Relaxed surfaces of La6Ge10H6Sc4Mg6BaCa3 (P4mm)

Miller indices refer to the conventional cell with roughly a = 4.3 Å, c = 39.9 Å. A slab's termination, or an adsorbate's site, needn't be the most stable one. Unless it was free, the lattice is the bulk crystal's, which may come from another functional.

A (001) slab (1 Ba, 3 Ca, 10 Ge, 6 H, 6 La, 6 Mg and 4 Sc atoms, net moment 3.2 μB), relaxed in r2SCAN with the first 28 atoms held:
36
Lattice="4.3623 0 0 0 4.3623 0 0 0 53.3345" pbc="T T F"
Ge 2.181 2.181 12.143
Ca 0 0 12.993
Ca 2.181 2.181 15.262
Ge 0 0 16.056
Mg 2.181 0 17.787
Mg 0 2.181 17.787
Ge 2.181 2.181 19.478
La 0 0 20.706
H 2.181 0 21.839
H 0 2.181 21.839
La 2.181 2.181 22.968
Ge 0 0 24.235
Sc 2.181 0 26.086
Sc 0 2.181 26.086
H 2.181 2.181 26.316
Ge 0 0 28.047
La 2.181 2.181 28.994
La 0 0 31.384
Ge 2.181 2.181 32.327
H 0 0 34.061
Sc 2.181 0 34.296
Sc 0 2.181 34.296
Ge 2.181 2.181 36.134
La 0 0 37.429
H 2.181 0 38.539
H 0 2.181 38.539
La 2.181 2.181 39.689
Ge 0 0 40.891
Ca 2.181 2.181 7.944
Ge 0 0 8.679
Mg 2.181 0 10.436
Mg 0 2.181 10.436
Mg 2.181 0 42.599
Mg 0 2.181 42.599
Ge 2.181 2.181 44.275
Ba 0 0 45.507

A (113) slab (4 Ba, 12 Ca, 40 Ge, 24 H, 24 La, 24 Mg and 16 Sc atoms, net moment 10.9 μB), relaxed in r2SCAN with the first 76 atoms held:
144
Lattice="6.1692 0 0 3.0846 41.2299 0 0 0 30.5991" pbc="T T F"
Ge 6.169 19.49 12.266
La 3.085 6.487 12.436
H 3.085 33.993 12.441
Ca 3.085 20.318 12.456
Sc 1.542 0.885 12.729
Sc 4.627 0.885 12.729
Ge 6.169 7.658 12.706
Ge 6.169 35.68 12.829
H 4.627 29.284 12.939
H 7.712 29.284 12.939
Ca 6.169 22.528 12.966
La 3.085 36.603 13.042
Ge 3.085 23.303 13.144
Mg 1.542 17.484 13.387
Mg 4.627 17.484 13.387
Ge 3.085 10.963 13.467
La 6.169 38.931 13.578
H 1.542 5.021 13.681
H 4.627 5.021 13.681
Ba 6.169 12.086 13.726
Ge 3.085 39.85 13.79
Ge 6.169 26.637 13.912
Sc 4.627 33.423 13.892
Sc 7.712 33.423 13.892
H 3.085 0.311 14.179
La 3.085 27.834 14.188
Ca 3.085 14.662 14.319
Ge 6.169 15.433 14.497
Ge 6.169 2.33 14.644
Mg 1.542 8.977 14.593
Mg 4.627 8.977 14.593
La 6.169 30.038 14.695
La 3.085 3.592 14.935
Mg 4.627 24.643 15.035
Mg 7.712 24.643 15.035
Ge 3.085 31.272 14.98
Ge 3.085 18.797 15.272
La 6.169 5.795 15.442
H 6.169 33.301 15.447
Ca 6.169 19.626 15.462
Sc 1.542 0.193 15.735
Sc 4.627 0.193 15.735
Ge 3.085 6.966 15.712
Ge 3.085 34.987 15.835
H 4.627 28.592 15.945
H 7.712 28.592 15.945
Ca 3.085 21.836 15.971
La 6.169 35.911 16.048
Ge 6.169 22.61 16.15
Mg 1.542 16.792 16.392
Mg 4.627 16.792 16.392
Ge 6.169 10.271 16.473
La 3.085 38.239 16.584
H 1.542 4.328 16.687
H 4.627 4.328 16.687
Ba 3.085 11.394 16.732
Ge 6.169 39.158 16.796
Ge 3.085 25.944 16.918
Sc 4.627 32.73 16.898
Sc 7.712 32.73 16.898
La 6.169 27.142 17.193
H 3.085 40.848 17.185
Ca 6.169 13.97 17.325
Ge 3.085 14.741 17.503
Mg 1.542 8.285 17.598
Mg 4.627 8.285 17.598
Ge 3.085 1.638 17.65
La 3.085 29.346 17.701
La 6.169 2.9 17.941
Mg 4.627 23.951 18.041
Mg 7.712 23.951 18.041
Ge 6.169 30.58 17.985
Ge 6.169 18.105 18.278
La 3.085 5.102 18.448
Ca 3.085 18.933 18.468
H 3.085 32.609 18.453
Ge 6.169 28.309 8.036
La 3.085 29.19 8.478
Mg 4.707 26.158 8.898
Mg 7.632 26.159 8.899
La 6.169 31.353 8.975
Ge 3.085 32.449 9.157
Ge 3.085 20.218 9.372
Ca 6.169 20.965 9.433
H 6.169 34.711 9.61
Ca 3.085 23.138 9.972
Ge 6.169 24.078 9.996
La 6.169 37.231 10.039
Ba 3.087 12.803 10.112
H 4.639 29.961 10.141
H 7.699 29.961 10.141
Ge 3.084 36.534 10.064
Mg 1.629 18.19 10.331
Mg 4.541 18.191 10.331
Ge 6.173 11.86 10.504
La 3.085 39.734 10.63
Sc 4.592 34.15 10.713
Sc 7.746 34.151 10.713
Ge 3.085 27.286 10.869
H 1.622 5.526 11.034
Ge 6.172 40.304 10.958
La 6.169 28.459 11.271
H 6.17 0.915 11.433
Ca 6.171 15.096 11.419
Ge 3.085 16.066 11.433
Mg 1.49 9.777 11.523
Mg 4.686 9.782 11.521
La 3.085 30.76 11.805
Ge 3.099 2.986 11.924
La 6.254 4.205 12.026
Mg 4.633 25.327 11.99
Mg 7.706 25.327 11.99
Ge 6.169 32.045 11.992
H 4.673 28.036 18.599
H 7.666 28.036 18.599
Sc 4.642 40.722 18.692
Sc 7.731 40.757 18.724
Ge 6.144 6.286 18.772
Ge 6.17 34.344 18.861
Ca 6.169 21.156 18.957
Ge 3.085 21.901 19.011
La 3.087 35.181 18.988
Mg 1.457 16.034 19.469
Mg 4.709 16.033 19.469
La 6.181 37.617 19.536
H 4.653 3.617 19.641
H 1.516 3.622 19.653
Ge 3.076 9.499 19.671
Sc 4.71 32.107 19.847
Sc 7.629 32.107 19.847
Ge 3.096 38.425 19.795
Ba 6.158 10.682 19.988
H 6.184 40.132 20.093
Ca 3.079 13.291 20.27
Ge 6.166 13.932 20.35
Ge 6.209 0.935 20.638
Mg 1.615 7.421 20.659
Mg 4.498 7.407 20.7
La 3.126 2.241 20.864
La 6.113 4.404 21.369
Sc 4.571 40.024 21.632
Sc 7.81 39.993 21.648
Ge 3.033 5.384 21.651
H 4.692 2.952 22.292

A (101) slab (3 Ba, 9 Ca, 30 Ge, 18 H, 18 La, 18 Mg and 12 Sc atoms, net moment 11.7 μB), relaxed in r2SCAN with the first 40 atoms held:
108
Lattice="4.3623 0 0 0 40.4141 0 0 0 28.6911" pbc="T T F"
H 0 7.594 11.993
La 2.181 8.737 12.117
La 0 30.044 12.237
Mg 0 11.631 12.432
H 2.181 31.17 12.359
Ge 2.181 13.303 12.613
Ge 0 33.552 12.618
Sc 2.181 35.392 12.818
Ca 2.181 17.077 13.023
Ge 0 37.342 13.029
Mg 0 19.603 13.297
La 0 0.245 13.389
Ge 2.181 21.296 13.481
H 0 2.907 13.678
Sc 2.181 3.14 13.704
Ca 2.181 24.396 13.818
La 0 6.254 14.042
Mg 0 26.906 14.09
H 2.181 7.359 14.162
Ge 2.181 28.587 14.273
Ge 0 9.696 14.416
H 0 30.935 14.528
Mg 2.181 11.395 14.6
La 2.181 32.057 14.649
Ba 0 14.214 14.906
Sc 0 35.157 14.986
H 2.181 35.386 15.011
Ge 0 17.628 15.277
La 2.181 38.048 15.3
Mg 2.181 19.368 15.466
Ge 2.181 0.947 15.66
Ca 0 21.905 15.741
Sc 0 2.904 15.872
Ge 2.181 4.732 16.071
Ge 0 24.95 16.072
H 0 7.123 16.33
Mg 2.181 26.671 16.259
La 2.181 8.266 16.454
La 0 29.573 16.574
H 2.181 30.7 16.696
Mg 0 12.266 8.025
H 2.181 31.645 8.092
Ge 2.181 13.885 8.246
La 0 30.854 8.166
Sc 2.181 35.933 8.305
Ge 0 34.062 8.47
Ca 2.181 17.146 8.841
Mg 0 20.422 8.85
Ge 0 37.8 8.898
La 0 0.658 9.107
Ge 2.181 21.81 9.265
H 0 3.259 9.427
Sc 2.181 3.566 9.408
Ca 2.181 24.717 9.578
Mg 0 27.559 9.692
La 0 6.808 9.827
Ge 2.181 29.095 9.754
H 2.181 7.662 10.006
Ge 0 10.166 10.059
Mg 2.181 11.78 10.144
H 0 31.489 10.309
La 2.181 32.685 10.359
Ba 0 14.608 10.585
Sc 0 35.668 10.641
H 2.181 35.818 10.69
Ge 0 18.069 10.774
Mg 2.181 19.806 11.003
La 2.181 38.51 10.982
Ge 2.181 1.396 11.245
Ca 0 22.336 11.437
Sc 0 3.368 11.526
Ge 0 25.495 11.556
Ge 2.181 5.182 11.709
Mg 2.181 27.215 11.85
Mg 0 11.159 16.883
Ge 0 33.118 16.971
Ge 2.181 12.845 17.2
Sc 2.181 34.934 17.162
Ca 2.181 16.451 17.321
Ge 0 36.901 17.445
Mg 0 19.06 17.703
La 0 40.199 17.702
Ge 2.181 20.791 17.943
H 0 2.473 17.994
Sc 2.181 2.635 18.053
Ca 2.181 23.993 18.096
La 0 5.634 18.333
H 2.181 6.796 18.379
Mg 0 26.615 18.514
Ge 2.181 28.199 18.579
H 0 30.65 18.679
Ge 0 9.169 18.878
La 2.181 31.5 18.855
Mg 2.181 10.751 19.06
Sc 0 34.728 19.276
H 2.181 35.033 19.26
Ge 0 17.004 19.419
Ba 0 13.7 19.592
La 2.181 37.637 19.585
Ge 2.181 0.488 19.78
Mg 2.181 18.414 19.835
Ca 0 21.592 19.883
Ge 2.181 4.223 20.224
Ge 0 24.535 20.247
Sc 0 2.368 20.385
La 2.181 7.494 20.509
H 0 6.68 20.593
Mg 2.181 26.073 20.567

A (100) slab (3 Ba, 9 Ca, 30 Ge, 18 H, 18 La, 18 Mg and 12 Sc atoms, net moment 11 μB), relaxed in r2SCAN with the first 36 atoms held:
108
Lattice="4.3623 0 0 0 40.178 0 0 0 26.7058" pbc="T T F"
Ge 2.181 2.137 12.262
Sc 0 4.106 12.262
Ge 2.181 5.944 12.262
H 0 8.349 12.262
La 2.181 9.499 12.262
Mg 0 12.409 12.262
Ge 2.181 14.092 12.262
Ca 2.181 17.888 12.262
Mg 0 20.429 12.262
Ge 2.181 22.131 12.262
Ca 2.181 25.249 12.262
Mg 0 27.775 12.262
Ge 2.181 29.466 12.262
H 0 31.827 12.262
La 2.181 32.956 12.262
Sc 0 36.074 12.262
H 2.181 36.304 12.262
La 2.181 38.982 12.262
La 0 1.194 14.443
H 0 3.871 14.443
Sc 2.181 4.106 14.443
La 0 7.239 14.443
H 2.181 8.349 14.443
Ge 0 10.7 14.443
Mg 2.181 12.409 14.443
Ba 0 15.244 14.443
Ge 0 18.679 14.443
Mg 2.181 20.429 14.443
Ca 0 22.981 14.443
Ge 0 26.044 14.443
Mg 2.181 27.775 14.443
La 0 30.694 14.443
H 2.181 31.827 14.443
Ge 0 34.223 14.443
Sc 2.181 36.074 14.443
Ge 0 38.035 14.443
Mg 0 12.827 7.645
Sc 0 4.082 7.712
Mg 0 20.8 7.738
Ge 2.181 14.318 7.834
Mg 0 28.164 7.82
H 0 8.414 8.019
Ge 2.181 22.209 8.009
Ca 2.181 25.18 8.049
Ge 2.181 29.599 7.998
La 2.181 32.867 8.031
Sc 0 36.127 7.952
H 2.181 36.433 8.004
La 2.181 39.046 7.958
Ge 2.181 2.147 8.111
Ge 2.181 5.911 8.078
La 2.181 9.26 8.116
Ca 2.181 17.617 8.063
H 0 32.016 8.131
Ge 0 10.796 9.882
Mg 2.181 12.473 9.912
Ge 0 18.656 9.934
Ge 0 26.079 9.941
Mg 2.181 20.42 9.966
Mg 2.181 27.834 10.016
Ge 0 38.086 10.008
La 0 1.216 10.1
H 0 3.908 10.106
Sc 2.181 4.09 10.062
La 0 7.108 10.091
Ba 0 15.246 10.12
Ca 0 22.975 10.113
La 0 30.689 10.099
H 2.181 31.851 10.112
Ge 0 34.279 10.068
Sc 2.181 36.094 10.077
H 2.181 8.306 10.169
H 0 31.899 16.533
Sc 0 4.085 16.627
Ge 2.181 5.899 16.635
H 0 8.324 16.591
La 2.181 9.488 16.608
Ca 2.181 17.737 16.597
Ca 2.181 25.243 16.572
La 2.181 33.07 16.609
Sc 0 36.085 16.645
H 2.181 36.267 16.599
La 2.181 38.962 16.604
Ge 2.181 2.091 16.696
Mg 0 12.425 16.738
Mg 0 20.35 16.694
Mg 0 27.795 16.707
Ge 2.181 22.095 16.751
Ge 2.181 29.465 16.756
Ge 2.181 14.163 16.914
H 2.181 8.161 18.575
Ge 0 18.514 18.636
Ca 0 23.031 18.63
La 0 30.927 18.571
Ge 0 34.272 18.632
Ge 0 38.034 18.591
La 0 1.132 18.745
H 0 3.745 18.7
La 0 7.314 18.673
Ge 0 10.565 18.699
Ge 0 25.988 18.669
H 2.181 31.765 18.689
Sc 2.181 4.051 18.751
Mg 2.181 11.998 18.896
Mg 2.181 19.941 18.899
Mg 2.181 27.425 18.922
Sc 2.181 36.097 18.994
Ba 0 15.249 19.09

A (101) slab (3 Ba, 9 Ca, 30 Ge, 18 H, 18 La, 18 Mg and 12 Sc atoms, net moment 9.7 μB), relaxed in r2SCAN with the first 38 atoms held:
108
Lattice="4.3623 0 0 0 40.4141 0 0 0 28.5862" pbc="T T F"
Ca 2.181 24.866 12.013
La 0 6.725 12.237
Mg 0 27.377 12.285
H 2.181 7.83 12.357
Ge 2.181 29.058 12.468
Ge 0 10.167 12.611
H 0 31.406 12.723
Mg 2.181 11.866 12.795
La 2.181 32.528 12.844
Ba 0 14.684 13.101
Sc 0 35.628 13.181
H 2.181 35.857 13.206
Ge 0 18.099 13.472
La 2.181 38.519 13.495
Mg 2.181 19.839 13.661
Ge 2.181 1.418 13.855
Ca 0 22.376 13.936
Sc 0 3.375 14.067
Ge 2.181 5.203 14.265
Ge 0 25.421 14.267
H 0 7.594 14.525
Mg 2.181 27.142 14.454
La 2.181 8.737 14.649
La 0 30.044 14.769
H 2.181 31.17 14.891
Mg 0 11.631 14.963
Ge 2.181 13.303 15.145
Ge 0 33.552 15.149
Sc 2.181 35.392 15.349
Ca 2.181 17.077 15.555
Ge 0 37.342 15.561
Mg 0 19.603 15.829
La 0 0.245 15.921
Ge 2.181 21.296 16.013
H 0 2.907 16.21
Sc 2.181 3.14 16.235
Ca 2.181 24.396 16.349
La 0 6.254 16.574
Mg 0 28.016 7.983
La 0 7.276 8.206
H 2.181 8.077 8.204
Mg 2.181 11.923 8.312
Ge 2.181 29.577 8.255
Ge 0 10.464 8.365
Ba 0 15.197 8.49
La 2.181 32.791 8.642
H 0 31.956 8.65
Sc 0 36.119 8.901
H 2.181 36.425 8.986
Mg 2.181 19.832 9.172
La 2.181 39.026 9.236
Ge 0 18.382 9.292
Sc 0 3.667 9.598
Ge 2.181 1.824 9.75
Ca 0 22.903 9.771
Ge 2.181 5.574 9.852
Ge 0 25.89 9.934
Mg 2.181 27.534 10.018
H 0 8.084 10.28
La 2.181 9.232 10.367
Mg 0 12.127 10.51
Ge 2.181 13.853 10.52
La 0 30.408 10.465
H 2.181 31.631 10.625
Ge 0 34.073 10.794
Sc 2.181 35.861 11.012
Ca 2.181 17.405 11.233
Ge 0 37.851 11.155
Mg 0 20.015 11.408
Ge 2.181 21.752 11.535
La 0 0.692 11.642
H 0 3.405 11.841
Sc 2.181 3.58 11.909
H 2.181 7.366 16.675
Mg 0 26.916 16.687
Ge 2.181 28.578 16.859
H 0 30.983 17.005
Ge 0 9.76 17.072
La 2.181 32.146 17.181
Mg 2.181 11.437 17.278
Ba 0 14.2 17.428
Sc 0 35.173 17.546
H 2.181 35.371 17.513
La 2.181 38.047 17.805
Ge 0 17.585 17.948
Mg 2.181 19.35 18.097
Ge 2.181 0.923 18.241
Ca 0 21.915 18.233
Sc 0 2.963 18.371
Ge 2.181 4.745 18.529
H 0 7.289 18.768
La 2.181 8.201 18.823
Ge 0 25.005 18.761
Mg 2.181 26.725 18.894
La 0 29.816 18.984
H 2.181 30.665 19.09
Ge 0 33.163 19.326
Mg 0 11.439 19.624
Ge 2.181 12.986 19.563
Ca 2.181 16.37 19.694
Ge 0 36.931 19.677
Sc 2.181 34.938 19.876
Ge 2.181 20.903 20.244
La 0 40.196 20.176
Mg 0 19.477 20.347
H 0 2.399 20.413
Sc 2.181 2.695 20.385
Ca 2.181 23.841 20.466

A (112) slab (4 Ba, 12 Ca, 40 Ge, 24 H, 24 La, 24 Mg and 16 Sc atoms, net moment 14 μB), relaxed in r2SCAN with the first 51 atoms held:
144
Lattice="6.1692 0 0 0 40.6489 0 0 0 27.9978" pbc="T T F"
La 0 32.106 12
Sc 1.542 2.888 12.195
Sc 4.627 2.888 12.195
Ge 3.085 12.993 12.186
Ge 3.085 33.358 12.192
Ba 0 14.131 12.361
H 0 35.415 12.508
Mg 1.542 26.751 12.738
Mg 4.627 26.751 12.738
H 1.542 7.082 12.839
H 4.627 7.082 12.839
Ca 3.085 16.744 12.762
Ge 3.085 37.126 12.771
Ge 0 17.526 12.882
La 0 38.062 12.915
La 3.085 40.424 13.277
Ge 0 0.707 13.42
Ge 3.085 20.939 13.406
H 1.542 30.756 13.353
H 4.627 30.756 13.353
Mg 1.542 11.095 13.455
Mg 4.627 11.095 13.455
Ca 0 21.779 13.535
H 3.085 2.422 13.684
Ca 3.085 24.021 13.879
Ge 0 4.47 13.998
Ge 0 24.806 14
Sc 1.542 34.954 13.998
Sc 4.627 34.954 13.998
La 3.085 5.75 14.195
La 0 7.984 14.538
Ge 3.085 28.188 14.519
Ge 3.085 9.172 14.72
Mg 1.542 19.022 14.672
Mg 4.627 19.022 14.672
La 0 29.402 14.706
La 3.085 31.638 15.049
Sc 1.542 2.42 15.244
Sc 4.627 2.42 15.244
Ge 0 12.524 15.235
Ge 0 32.89 15.241
Ba 3.085 13.663 15.41
H 3.085 34.947 15.557
Ca 0 16.276 15.811
Mg 1.542 26.283 15.787
Mg 4.627 26.283 15.787
Ge 0 36.658 15.82
H 1.542 6.614 15.888
H 4.627 6.614 15.888
Ge 3.085 17.058 15.931
La 3.085 37.594 15.964
Ge 0.001 5.55 8.148
Sc 5.163 35.909 8.229
La 3.085 6.695 8.403
Ba 3.085 14.361 8.54
Ge 3.086 29.381 8.514
Ge 3.085 9.896 8.642
Mg 1.513 19.79 8.567
Mg 4.657 19.79 8.567
La 0 8.908 8.707
La 6.166 30.225 8.85
Sc 1.541 3.499 9.116
Sc 4.631 3.498 9.114
Ge 0 13.727 9.186
La 3.087 32.475 9.214
Ge 6.166 33.63 9.177
Mg 1.61 27.294 9.544
Mg 4.56 27.293 9.541
H 3.359 35.89 9.49
Ge 3.085 17.887 9.743
Ca 0 16.876 9.785
Ge 0.044 37.714 9.836
La 3.117 38.484 9.915
H 1.537 7.557 9.978
H 4.633 7.557 9.977
Ge 0 21.409 10.218
La 0.005 0.309 10.286
Ge 3.092 1.197 10.298
Mg 1.556 11.624 10.256
Mg 4.614 11.624 10.256
H 1.53 31.173 10.434
H 4.641 31.174 10.434
Ca 3.085 22.27 10.526
H 0.002 2.931 10.645
Ge 3.085 25.339 10.842
Sc 1.594 35.43 10.759
Ca 0 24.48 10.859
Ge 3.085 4.932 10.996
Sc 4.664 35.397 11.01
La 0 6.199 11.245
Ge 0 28.606 11.44
La 3.085 8.545 11.577
Mg 1.535 19.446 11.57
Mg 4.634 19.446 11.57
Ge 0 9.708 11.677
La 3.084 29.803 11.737
La 0.005 39.942 16.268
Ge 3.09 0.219 16.444
Ge 0 20.476 16.402
H 1.527 30.284 16.365
H 4.64 30.281 16.362
Mg 1.537 10.628 16.565
Mg 4.632 10.628 16.565
Ca 3.084 21.297 16.605
H 0.003 1.849 16.69
Ca 6.168 23.506 16.887
Ge 3.086 3.905 16.999
Ge 3.084 24.36 17.03
Sc 1.558 34.502 16.967
Sc 4.668 34.472 17.232
La 0 5.326 17.284
La 3.085 7.383 17.599
Ge 6.167 27.702 17.592
Ge 0 8.669 17.804
Mg 1.522 18.55 17.777
Mg 4.647 18.55 17.777
La 3.078 28.977 17.768
La 6.161 31.066 18.067
Ge 3.071 32.454 18.114
Sc 1.559 1.869 18.297
Sc 4.619 1.864 18.294
Ge 3.085 12.026 18.531
H 0.3 34.575 18.604
H 1.593 6.088 18.67
H 4.577 6.089 18.669
Ba 0 13.258 18.761
Ge 0 16.501 18.834
Ge 3.138 36.431 18.808
Ca 3.085 16.008 18.927
Mg 1.473 25.755 18.885
Mg 4.693 25.754 18.885
La 0.038 37.161 18.935
H 1.605 29.951 19.156
H 4.531 29.974 19.158
La 3.086 39.621 19.3
Ge 0.009 40.395 19.313
Ge 3.084 20.07 19.409
H 3.089 1.411 19.522
Mg 1.569 10.014 19.517
Mg 4.601 10.014 19.517
Ca 6.168 20.755 19.667
Sc 2.15 34.213 19.786
Ca 3.083 23.042 19.947
Ge 6.167 23.775 19.964

A (201) slab (5 Ba, 15 Ca, 50 Ge, 30 H, 30 La, 30 Mg and 20 Sc atoms, net moment 17.8 μB), relaxed in r2SCAN with the first 67 atoms held:
180
Lattice="4.3623 0 0 0 80.4743 0 0 0 26.6898" pbc="T T F"
Ge 0 50.567 11.33
Mg 0 12.036 11.423
Mg 2.181 52.274 11.423
Ge 2.181 13.717 11.514
Ba 0 55.104 11.577
Ca 2.181 17.507 11.72
Ge 0 58.534 11.763
Mg 0 20.044 11.858
Ge 2.181 21.744 11.95
Mg 2.181 60.281 11.858
Ca 0 62.83 11.996
Ca 2.181 24.858 12.119
Ge 0 65.888 12.162
Mg 0 27.38 12.256
Ge 2.181 29.068 12.348
Mg 2.181 67.617 12.256
La 0 70.531 12.414
H 0 31.426 12.476
La 2.181 32.553 12.537
H 2.181 71.663 12.476
Ge 0 74.055 12.605
Sc 0 35.666 12.706
H 2.181 35.896 12.718
Sc 2.181 75.903 12.706
Ge 0 77.861 12.812
La 2.181 38.57 12.863
La 0 0.719 12.993
Ge 2.181 41.898 13.044
H 0 3.392 13.138
Sc 2.181 3.627 13.151
Sc 0 43.864 13.151
La 0 6.755 13.321
Ge 2.181 45.699 13.25
H 2.181 7.864 13.381
H 0 48.101 13.381
La 2.181 49.249 13.443
Ge 0 10.212 13.508
Mg 2.181 11.918 13.601
Mg 0 52.155 13.601
Ge 2.181 53.836 13.692
Ba 0 14.749 13.755
Ge 0 18.179 13.941
Ca 2.181 57.626 13.898
Mg 2.181 19.926 14.036
Mg 0 60.163 14.036
Ge 2.181 61.863 14.128
Ca 0 22.474 14.174
Ge 0 25.533 14.34
Ca 2.181 64.977 14.297
Mg 2.181 27.261 14.434
Mg 0 67.498 14.434
Ge 2.181 69.186 14.525
La 0 30.176 14.592
H 2.181 31.307 14.654
H 0 71.545 14.654
La 2.181 72.672 14.715
Ge 0 33.699 14.783
Sc 2.181 35.548 14.884
Sc 0 75.785 14.884
H 2.181 76.015 14.896
Ge 0 37.506 14.99
La 2.181 78.689 15.041
Ge 2.181 1.542 15.222
La 0 40.838 15.171
Sc 0 3.508 15.329
H 0 43.511 15.316
Sc 2.181 43.746 15.329
Mg 0 27.803 7.899
Ge 2.181 29.377 8.097
Sc 2.181 76.182 8.135
H 2.181 71.826 8.241
La 2.181 32.597 8.33
H 0 31.768 8.39
Sc 0 35.95 8.42
La 0 71.013 8.356
Ge 0 74.326 8.414
H 2.181 36.271 8.486
La 2.181 38.868 8.575
Sc 0 44.092 8.576
Ge 0 78.086 8.646
La 0 0.888 8.697
H 0 3.495 8.889
Sc 2.181 3.802 8.851
Ge 2.181 42.133 8.886
La 0 7.079 9.106
Ge 2.181 45.897 9.054
Mg 0 52.636 9.106
H 2.181 7.916 9.24
Mg 2.181 11.776 9.192
H 0 48.44 9.185
Ge 0 10.355 9.279
Ba 0 14.987 9.306
La 2.181 49.269 9.342
Ge 2.181 54.105 9.313
Mg 2.181 19.758 9.52
Mg 0 60.742 9.511
Ge 0 18.338 9.731
Ca 2.181 57.762 9.701
Ge 2.181 62.121 9.907
Ca 0 22.764 10.025
Ge 0 25.777 9.97
Mg 2.181 27.43 9.974
Ca 2.181 65.1 10.019
Mg 0 67.81 10.019
Ge 2.181 69.388 10.052
La 0 30.304 10.277
H 2.181 31.543 10.369
Ge 0 33.999 10.415
H 0 71.863 10.42
La 2.181 73.064 10.397
Sc 2.181 35.807 10.536
Sc 0 76.043 10.492
Ge 0 37.807 10.573
H 2.181 76.207 10.562
La 2.181 78.892 10.703
Ge 2.181 1.735 10.8
La 0 41.11 10.838
Sc 2.181 43.972 10.93
Sc 0 3.726 10.977
H 0 43.785 10.992
Ge 2.181 5.542 11.058
H 0 7.974 11.24
La 0 46.972 11.156
La 2.181 9.13 11.294
H 2.181 48.142 11.312
Ge 2.181 5.315 15.427
H 0 7.735 15.525
La 0 46.744 15.481
H 2.181 47.934 15.467
La 2.181 8.895 15.602
Mg 0 11.789 15.895
Ge 0 50.394 15.862
Mg 2.181 52.1 15.933
Ba 0 54.878 15.898
Ca 2.181 17.172 16.042
Ge 2.181 13.525 16.138
Ge 0 58.279 16.241
Mg 0 19.719 16.287
Mg 2.181 60.044 16.325
Ca 0 62.566 16.312
Ge 2.181 21.474 16.41
Ca 2.181 24.679 16.406
Ge 0 65.714 16.614
Mg 0 27.304 16.659
Ge 2.181 28.9 16.702
H 0 31.358 16.658
Mg 2.181 67.444 16.681
La 0 70.467 16.661
H 2.181 71.31 16.7
La 2.181 32.205 16.772
Ge 0 73.86 16.777
Sc 0 35.462 16.986
H 2.181 35.775 16.964
Ge 0 77.632 16.95
La 2.181 38.379 17.125
Ge 2.181 41.675 17.185
Sc 2.181 75.659 17.227
La 0 0.458 17.262
H 0 3.057 17.356
Ge 2.181 45.424 17.429
Sc 2.181 3.363 17.454
H 2.181 7.454 17.508
La 0 6.618 17.554
H 0 47.95 17.617
La 2.181 48.801 17.564
Sc 0 43.579 17.687
Ge 0 9.843 17.781
Mg 2.181 11.265 18.044
Ge 2.181 53.794 18.143
Ca 2.181 57.154 18.115
Ge 0 17.802 18.174
Mg 0 52.293 18.236
Ca 0 22.363 18.317
Ba 0 14.515 18.386
Ge 2.181 61.704 18.409
Ca 2.181 64.639 18.401
Mg 2.181 19.219 18.498
Ge 0 25.327 18.533
Mg 0 60.264 18.613
Mg 2.181 26.916 18.759
